Relaxed crystal structures

NiSn2 (Cmce), relaxed in r2SCAN:
{"group": "Cmce", "cell": {"a": 11.774, "b": 6.306, "c": 6.295}, "sites": [["Ni", "8d", 0.1138, 0, 0], ["Sn", "8f", 0, 0.3379, 0.1641], ["Sn", "8e", 0.25, 0.247, 0.25]]}

Ni2Sn5 (I4/mmm), relaxed in r2SCAN:
{"group": "I4/mmm", "cell": {"a": 4.395, "c": 30.98}, "sites": [["Ni", "4e", 0, 0, 0.2005], ["Ni", "4e", 0, 0, 0.4], ["Sn", "8g", 0, 0.5, 0.0491], ["Sn", "8g", 0, 0.5, 0.15], ["Sn", "4d", 0, 0.5, 0.25]]}

Ni2Sn5 (I4/mmm), relaxed in LDA:
{"group": "I4/mmm", "cell": {"a": 4.33, "c": 30.543}, "sites": [["Ni", "4e", 0, 0, 0.2004], ["Ni", "4e", 0, 0, 0.4001], ["Sn", "8g", 0, 0.5, 0.049], ["Sn", "8g", 0, 0.5, 0.15], ["Sn", "4d", 0, 0.5, 0.25]]}

Ni3Sn8 (P4/mmm), relaxed in r2SCAN:
{"group": "P4/mmm", "cell": {"a": 4.391, "c": 12.402}, "sites": [["Ni", "1b", 0, 0, 0.5], ["Ni", "2h", 0.5, 0.5, 0.2511], ["Sn", "4i", 0, 0.5, 0.1233], ["Sn", "4i", 0, 0.5, 0.3753]]}

Ni5Sn12 (P4/mmm), relaxed in r2SCAN:
{"group": "P4/mmm", "cell": {"a": 4.396, "c": 18.65}, "sites": [["Ni", "2h", 0.5, 0.5, 0.167], ["Ni", "2g", 0, 0, 0.3345], ["Ni", "1d", 0.5, 0.5, 0.5], ["Sn", "4i", 0, 0.5, 0.0823], ["Sn", "4i", 0, 0.5, 0.2503], ["Sn", "4i", 0, 0.5, 0.4167]]}

Ni2Sn5 (I4/m), relaxed in r2SCAN:
{"group": "I4/m", "cell": {"a": 9.828, "c": 6.209}, "sites": [["Ni", "8h", 0.3989, 0.1998, 0], ["Sn", "16i", 0.198, 0.099, 0.2469], ["Sn", "4d", 0, 0.5, 0.25]]}

NiSn4 (I41/amd), relaxed in r2SCAN:
{"group": "I4_1/amd", "origin": 1, "cell": {"a": 6.172, "c": 12.418}, "sites": [["Ni", "4a", 0, 0, 0], ["Sn", "16f", 0.2584, 0.25, 0.125]]}

Ni2Sn5 (P-3m1), relaxed in r2SCAN:
{"group": "P-3m1", "cell": {"a": 4.367, "c": 19.549}, "sites": [["Ni", "2d", "1/3", "2/3", 0.0915], ["Ni", "2c", 0, 0, 0.2711], ["Sn", "2d", "1/3", "2/3", 0.9533], ["Sn", "2c", 0, 0, 0.1381], ["Sn", "2d", "1/3", "2/3", 0.2343], ["Sn", "2d", "1/3", "2/3", 0.6755], ["Sn", "2d", "1/3", "2/3", 0.5286]]}

Ni2Sn5 (P4/nmm), relaxed in r2SCAN:
{"group": "P4/nmm", "origin": 1, "cell": {"a": 4.401, "c": 15.432}, "sites": [["Ni", "2c", 0, 0.5, 0.0994], ["Ni", "2c", 0, 0.5, 0.6984], ["Sn", "2a", 0, 0, 0], ["Sn", "4f", 0, 0, 0.2006], ["Sn", "4f", 0, 0, 0.4026]]}
